Relaxed structures: amorphous Si88Y12 oxynitride with 55% N

A learned potential made each cell by melting and quenching, and DFT then relaxed it at 0 K.

A cell of the glass, with its volume free (N33O26Si34Y5), relaxed in r2SCAN+rVV10:
98
Lattice="10.4771 0 0 0 10.4771 0 0 0 10.4771" pbc="T T T"
Si 4.775 6.509 0.022
N 7.327 3.518 0.186
O 1.233 5.743 0.2
Si 2.553 4.797 0.342
N 2.183 3.091 0.554
N 4.503 8.141 0.579
Si 7.658 9.87 0.673
N 9.326 10.323 0.653
Si 8.057 2.163 0.987
O 5.752 5.643 0.994
N 6.91 0.914 1.24
Si 5.163 1.228 1.21
Si 0.377 0.048 1.433
Si 6.221 4.093 1.397
N 9.298 5.886 1.391
O 5.149 2.862 1.531
O 0.921 9.04 1.726
O 3.195 5.339 1.761
O 7.409 8.727 1.751
Si 1.682 2.756 2.239
Si 4.338 8.819 2.173
N 4.574 0.04 2.298
O 8.926 2.553 2.297
N 0.738 1.314 2.671
Si 10.295 5.474 2.676
Y 7.311 6.628 2.67
N 0.961 4.165 2.829
O 6.912 4.429 2.775
Si 1.414 8.215 3.037
Si 2.264 5.334 3.141
N 1.087 6.576 3.074
O 3.072 2.603 3.16
O 5.457 8.055 3.159
N 3.045 8.491 3.26
Si 9.624 1.718 3.539
N 8.868 0.242 3.676
Y 6.597 10.041 3.714
O 9.251 5.39 3.987
Y 2.865 0.353 4.205
N 0.582 8.978 4.307
N 8.17 8.189 4.446
N 3.244 5.075 4.483
Si 9.382 9.372 4.495
Si 3.493 3.373 4.663
N 6.285 6.142 4.877
Y 4.185 7.312 4.92
O 4.867 0.528 4.968
N 9.49 2.721 5.045
N 5.155 3.213 5.236
Si 9.198 4.425 5.26
Si 7.084 7.506 5.534
N 2.612 2.214 5.563
Si 5.987 4.662 5.654
O 7.578 4.017 5.754
O 5.96 8.657 5.842
N 7.194 1.144 5.928
Si 5.541 1.627 5.931
Si 0.814 8.936 6
O 9.752 9.689 6.128
Si 8.198 2.415 6.23
N 2.447 9.28 6.297
N 9.715 5.121 6.741
O 0.425 7.571 6.808
Si 2.357 2.597 7.148
N 7.67 7.207 7.165
N 5.447 5.19 7.255
O 3.557 6.96 7.253
O 3.194 3.987 7.435
O 5.196 1.472 7.541
O 0.799 3.001 7.465
Y 7.765 9.842 7.494
Si 3.114 8.57 7.694
O 8.27 2.779 7.831
Si 8.918 6.236 7.807
Si 0.3 4.429 7.922
Si 3.821 5.378 7.928
O 1.452 5.603 8.097
Si 6.487 6.232 8.066
Si 0.876 7.144 8.315
O 9.534 0.168 8.352
N 2.661 1.47 8.371
N 4.358 9.477 8.433
Si 4.203 0.728 8.587
O 7.741 5.267 8.645
O 1.976 8.185 8.844
N 9.851 6.942 9.092
N 5.7 7.121 9.196
Si 8.381 3.566 9.295
N 9.912 4.341 9.396
Si 5.418 8.765 9.632
N 6.88 9.625 9.632
N 3.716 5.4 9.683
Si 9.969 0.665 9.766
Si 2.474 1.65 10.084
O 9.063 2.067 10.089
N 4.167 1.109 10.269
Si 10.092 5.75 10.41
N 1.079 0.698 10.451

A cell of the glass, with its volume free (N32O26Si34Y4), relaxed in r2SCAN+rVV10:
96
Lattice="10.3834 0 0 0 10.3834 0 0 0 10.3834" pbc="T T T"
Si 3.888 8.203 0.083
Si 8.444 1.641 0.199
O 0.698 4.15 0.183
N 0.141 8.797 0.185
N 4.463 6.544 0.343
N 3.607 3.833 0.511
N 6.876 1.043 0.714
N 9.482 6.241 0.663
Si 9.613 4.543 0.931
Si 3.777 2.153 1.045
Si 2.008 3.995 1.143
Si 7.958 6.858 1.244
N 2.873 8.7 1.291
Si 4.04 5.281 1.434
Si 0.791 1.21 1.496
N 9.523 1.623 1.545
Si 1.235 8.808 1.541
N 2.068 2.358 1.766
O 7.371 5.547 1.965
O 7.992 8.248 2.049
N 2.361 5.443 2.061
Si 6.406 1.435 2.417
N 4.647 1.512 2.388
O 5.412 8.908 2.494
N 1.05 10.26 2.519
N 9.789 4.132 2.63
N 7.231 2.949 2.709
N 4.925 4.714 2.723
Si 8.918 2.61 2.842
Si 6.554 4.541 2.986
N 0.85 7.871 2.969
Si 6.897 8.95 3.087
Si 1.875 6.536 3.339
Y 3.682 9.661 3.263
N 7.227 0.236 3.437
Y 3.631 3.225 3.904
Si 0.555 9.332 3.923
O 3.194 7.29 4.02
Si 9.985 5.018 4.126
O 9.075 6.354 4.139
N 9.332 1.741 4.224
O 6.883 5.209 4.447
N 6.994 8.139 4.535
N 1.177 5.578 4.558
Si 8.372 0.389 4.788
Si 7.625 6.638 4.802
O 5.492 2.516 4.903
N 9.665 9.6 5.018
O 1.597 2.699 5.134
O 1.659 9.788 5.145
O 9.619 3.969 5.324
Si 10.332 2.457 5.376
Si 3.6 7.551 5.6
O 4.244 9.048 5.592
O 4.875 6.583 5.862
N 3.685 3.945 6.027
N 7.635 0.315 6.328
Si 5.153 3.188 6.311
Si 1.138 5.895 6.295
Si 0.427 10.202 6.314
Y 6.272 8.957 6.532
Si 2.27 3.371 6.644
O 10.09 6.627 6.587
N 7.452 6.676 6.561
N 2.28 7.196 6.636
N 10.357 1.421 6.707
Si 5.922 5.945 6.886
O 6.097 4.369 6.959
N 1.145 4.481 7.194
O 5.011 2.059 7.518
Si 8.821 6.463 7.54
Si 7.806 0.967 7.878
N 0.811 9.441 7.885
N 2.311 2.292 8
N 7.767 2.594 8.099
Si 1.862 8.006 8.11
O 8.712 5.035 8.327
O 5.515 6.727 8.263
Si 3.782 1.914 8.529
Y 0.031 2.961 8.489
O 6.492 0.092 8.571
O 8.996 7.6 8.695
Si 7.652 3.931 9.018
O 1.08 6.862 9.035
O 3.188 8.387 8.963
N 9.067 0.665 9.211
Si 0.132 10.102 9.4
O 6.307 4.66 9.622
Si 5.832 6.215 9.776
Si 10.124 7.3 9.858
Si 5.756 0.26 10.038
N 4.28 1.276 9.996
O 1.054 0.814 10.271
O 7.055 7.099 10.312
O 5.211 9.148 10.284
N 8.62 3.44 10.378

A cell of the glass, with its volume free (N33O28Si35Y5), relaxed in r2SCAN+rVV10:
101
Lattice="10.6462 0 0 0 10.6462 0 0 0 10.6462" pbc="T T T"
O 4.776 2.698 0.136
Si 1.743 3.856 0.06
O 9.022 2.69 0.42
Si 1.381 0.86 0.489
N 1.481 7.57 0.831
O 9.763 6.608 0.999
Si 5.734 5.769 1.065
Si 5.01 8.654 1.195
N 2.821 1.252 1.501
Si 4.017 3.041 1.541
O 2.405 3.706 1.548
N 3.317 9.061 1.481
N 5.456 10.289 1.613
N 10.644 0.765 1.656
O 5.061 7.152 1.741
O 7.982 0.78 1.754
Si 9.279 1.867 1.805
N 4.83 4.602 1.84
O 7.191 5.985 1.811
Si 3.79 0.021 2.119
Si 1.953 8.156 2.378
Si 10.068 6.965 2.553
O 9.625 8.58 2.565
Si 6.872 10.552 2.555
Si 10.351 10.042 2.737
O 1.284 9.637 2.841
O 7.127 8.948 2.954
N 4.591 2.586 3.131
N 9.762 2.869 3.09
Y 1.392 2.341 3.345
Si 7.594 5.602 3.321
N 0.979 7.04 3.311
N 9.3 5.675 3.41
Si 5.187 4.209 3.466
O 6.844 4.193 3.668
N 4.012 0.083 3.865
O 9.443 0.157 3.867
N 6.726 0.738 4.099
Si 9.861 4.199 4.115
O 2.885 8.25 4.088
Si 5.095 1.406 4.254
Si 6.961 8.294 4.467
O 0.777 4.221 4.639
O 4.527 5.086 4.615
N 7.254 6.608 4.73
Si 1.334 7.805 4.797
O 5.347 8.434 4.761
Si 3.949 9.335 4.821
Si 8.206 0.287 4.967
O 1.677 1.446 5.228
N 8.015 9.238 5.43
N 0.361 8.941 5.51
O 4.83 2.272 5.601
N 9.017 4.287 5.721
O 1.883 6.893 6.009
Si 8.112 5.817 6.105
Y 4.189 6.578 6.072
Si 9.485 8.577 6.071
N 8.867 1.184 6.279
N 3.539 9.311 6.432
Si 8.64 2.875 6.721
Y 0.769 5.186 6.696
N 9.311 6.927 6.654
Si 1.773 1.521 6.79
O 7.051 2.987 6.821
Si 5.654 2.217 7.028
N 5.859 0.549 7.22
O 3.011 5.172 7.233
O 7.152 5.491 7.388
Si 4.321 10.515 7.366
O 3.098 0.941 7.525
N 1.668 3.093 7.595
Si 9.477 0.341 7.741
N 9.464 9.262 7.689
N 0.488 0.847 7.774
N 5.344 7.295 7.927
Y 1.39 9.088 7.871
N 4.771 3.238 8.145
Si 3.184 3.868 8.131
N 9.504 3.052 8.31
Si 9.283 7.583 8.369
Si 0.451 2.374 8.641
Si 6.59 6.396 8.683
Y 6.967 9.716 8.821
O 4.608 9.848 8.835
N 0.126 7.151 8.995
Si 4.457 8.191 9.004
N 8.551 0.672 9.133
N 7.805 7.509 9.107
N 2.868 7.949 9.257
O 6.987 2.879 9.506
Si 8.472 2.305 9.588
Si 5.567 3.613 9.662
O 2.942 4.266 9.692
N 5.911 5.336 10.004
N 1.509 10.168 10.133
N 1.064 2.344 10.233
O 5.523 8.356 10.327
O 0.669 5.008 10.553
Si 0.351 6.615 10.59
Si 2.275 8.773 10.594

A cell of the glass, with its volume free (N33O26Si34Y5), relaxed in r2SCAN+rVV10:
98
Lattice="10.5913 0 0 0 10.5913 0 0 0 10.5913" pbc="T T T"
N 6.383 7.639 0.024
N 8.979 8.621 0.024
Y 3.679 7.357 0.157
Si 2.15 0.145 0.484
O 4.387 5.372 0.451
N 6.915 2.482 0.621
Si 9.861 9.608 0.934
Si 7.22 4.074 1.047
O 2.377 1.657 1.178
O 0.216 2.943 1.213
Si 10.304 4.472 1.237
O 1.905 6.853 1.154
O 9.163 0.423 1.511
O 5.303 9.328 1.456
N 2.743 9.674 1.637
N 8.718 4.525 1.736
Si 6.22 7.992 1.758
Si 4.707 5.39 2.024
Y 7.053 0.859 2.135
Si 1.27 2.222 2.199
N 6.202 4.601 2.37
N 5.07 7.009 2.44
Si 4.178 9.903 2.54
N 0.276 5.332 2.609
Si 1.771 6.195 2.605
O 7.331 8.664 2.824
O 0.729 0.841 2.921
N 9.949 9.186 2.87
N 5.03 0.633 3.048
N 3.205 5.22 2.952
Si 9.763 0.359 3.103
Si 9.237 5.208 3.243
O 1.519 3.148 3.479
O 3.975 2.911 3.629
O 8.757 6.702 3.592
Si 8.685 8.295 3.75
Y 1.619 9.306 3.749
N 8.711 1.298 3.902
O 6.509 2.574 3.918
O 1.863 7.205 3.874
O 3.814 9.128 3.949
Si 2.834 3.943 4.024
Si 6.704 4.228 4.004
Si 5.047 1.864 4.104
N 8.458 4.178 4.376
Y 4.196 7.085 4.585
Si 8.832 2.559 5.025
O 5.687 4.942 5.066
N 8.654 8.609 5.516
N 0.39 10.123 5.496
O 2.259 1.454 5.614
O 2.835 4.4 5.551
N 5.017 1.788 5.821
N 10.227 2.29 6.105
O 6.971 0.028 6.158
Si 0.762 1.012 6.187
N 5.823 8.057 6.22
O 0.706 7.593 6.396
Si 10.224 8.877 6.355
Si 7.162 9.017 6.435
Si 3.569 1.298 6.549
N 7.809 2.592 6.471
Si 6.513 1.516 6.661
N 3.443 6.884 6.849
Y 4.451 4.537 6.939
O 3.552 10.35 7.043
Si 9.228 2.518 7.523
Si 1.884 7.172 7.464
Si 4.911 7.502 7.532
O 0.985 0.752 7.827
O 3.577 2.381 7.764
N 10.028 9.131 8.063
N 9.738 3.98 8.321
O 1.32 5.866 8.31
N 7.414 9.227 8.346
N 6.359 1.483 8.356
N 5.495 6.15 8.38
O 2.159 8.476 8.536
Si 3.271 9.732 8.515
N 9.129 1.094 8.647
N 8.388 6.669 8.703
Si 10.534 0.013 8.859
Si 7.599 0.373 8.876
Si 0.788 4.424 8.925
N 4.66 8.777 8.877
Si 8.873 8.279 9.01
Si 8.9 5.142 9.279
Si 3.063 2.212 9.355
N 1.867 3.344 9.423
Si 6.75 6.318 9.474
N 2.983 0.427 9.594
Si 6.145 9.114 9.691
Si 5.948 1.787 10.037
O 4.49 2.481 10.128
N 7.412 4.878 10.105
N 6.607 0.076 10.332
O 10.388 5.148 10.288
N 0.543 10.334 10.519

A cell of the glass, with its volume free (N32O26Si34Y4), relaxed in r2SCAN+rVV10:
96
Lattice="10.3923 0 0 0 10.3923 0 0 0 10.3923" pbc="T T T"
Y 7.032 9.912 0.1
Si 3.948 1.212 0.446
Si 9.959 7.141 0.386
N 0.62 1.146 0.562
Si 9.447 4.245 0.583
Si 3.599 8.67 0.742
O 6.494 2.974 1.094
O 5.181 8.472 1.06
O 4.221 4.376 1.249
O 9.735 5.734 1.185
N 3.205 10.239 1.194
N 10.199 8.344 1.605
N 9.189 2.919 1.67
O 2.713 7.765 1.799
Si 10.088 1.439 1.956
N 4.458 1.741 2.016
Si 5.164 3.237 2.041
N 7.47 8.531 2.003
O 8.927 0.307 2.194
Si 1.207 7.901 2.546
Si 5.917 8.348 2.537
Si 8.909 9.092 2.537
Si 3.901 0.313 2.785
O 7.698 4.939 2.864
O 5.605 6.731 2.939
Si 8.544 3.568 3.113
N 1.106 6.353 3.087
Y 3.167 5.546 3.211
N 5.147 9.59 3.429
O 2.257 3.639 3.526
N 0.45 1.404 3.585
N 5.406 3.999 3.577
Si 6.356 5.453 3.606
O 1.115 9.053 3.688
N 9.947 3.986 3.935
O 7.594 2.498 3.986
Si 10.377 5.65 4.073
N 3.062 0.402 4.226
Si 0.989 2.974 4.206
O 9.03 6.606 4.33
O 8.912 9.175 4.263
Si 1.456 0.09 4.387
O 5.08 1.584 4.702
Si 6.063 2.83 4.752
O 3.555 6.674 4.962
Si 4.889 10.274 5.067
O 6.53 5.764 5.162
Si 8.933 7.879 5.31
Y 8.824 1.063 5.44
N 0.724 5.424 5.556
N 1.047 2.78 5.957
O 4.069 9.136 6.005
N 0.859 0.116 6.057
N 6.364 0.068 6.067
O 7.449 7.862 6.172
N 6.402 3.217 6.319
Si 3.707 7.567 6.267
N 10.187 7.826 6.442
Si 0.225 4.139 6.602
Si 6.512 6.445 6.605
O 9.076 3.495 6.703
Si 0.897 6.547 6.773
Si 1.583 1.48 6.974
Si 7.173 9.437 7.115
Si 10.39 9.388 7.118
N 8.792 9.982 7.061
O 3.17 1.443 7.181
N 5.038 6.982 7.237
Si 7.583 3.798 7.337
N 2.28 7.406 7.282
Y 5.189 1.75 7.725
N 7.463 5.527 7.695
N 0.553 5.223 7.899
N 0.741 1.626 8.496
N 6.385 9 8.54
O 7.472 2.686 8.636
N 0.797 9.346 8.685
Si 5.213 7.77 8.779
Si 1.967 8.048 8.857
N 5.262 3.724 9.185
O 2.886 5.087 9.42
Si 1.27 5.277 9.415
Si 7.557 6.094 9.362
Si 0.056 0.328 9.505
N 3.595 8.239 9.479
O 6.056 6.669 9.709
O 8.889 0.094 9.752
O 8.664 7.26 9.752
O 5.212 0.831 9.877
Si 6.727 3.48 9.932
N 1.043 6.927 9.885
Si 1.297 2.388 9.961
Si 3.869 3.971 10.025
N 2.996 2.466 10.119
N 7.962 4.654 10.175
N 0.588 3.932 10.25
